Relaxed crystal structures

Na2ZnPo2 (Ibam), relaxed in r2SCAN+rVV10:
{"group": "Ibam", "cell": {"a": 6.992, "b": 12.945, "c": 6.671}, "sites": [["Na", "8j", 0.1786, 0.3719, 0], ["Zn", "4a", 0, 0, 0.25], ["Po", "8j", 0.2164, 0.1239, 0]]}

Ra2ZnBi2 (Ibam), relaxed in r2SCAN+rVV10:
{"group": "Ibam", "cell": {"a": 7.483, "b": 14.729, "c": 7.229}, "sites": [["Ra", "8j", 0.2036, 0.3637, 0], ["Zn", "4a", 0, 0, 0.25], ["Bi", "8j", 0.2026, 0.1101, 0]]}

K2ZnPo2 (Ibam), relaxed in r2SCAN+rVV10:
{"group": "Ibam", "cell": {"a": 7.365, "b": 14.281, "c": 7.067}, "sites": [["K", "8j", 0.1871, 0.3615, 0], ["Zn", "4a", 0, 0, 0.25], ["Po", "8j", 0.1973, 0.1101, 0]]}

Ra2ZnSb2 (Ibam), relaxed in r2SCAN+rVV10:
{"group": "Ibam", "cell": {"a": 7.376, "b": 14.512, "c": 7.09}, "sites": [["Ra", "8j", 0.2006, 0.3623, 0], ["Zn", "4a", 0, 0, 0.25], ["Sb", "8j", 0.1995, 0.1077, 0]]}

K2ZnBi2 (Ibam), relaxed in r2SCAN+rVV10:
{"group": "Ibam", "cell": {"a": 7.137, "b": 13.441, "c": 8.584}, "sites": [["K", "8j", 0.1412, 0.3637, 0], ["Zn", "4a", 0, 0, 0.25], ["Bi", "8j", 0.1377, 0.0999, 0]]}
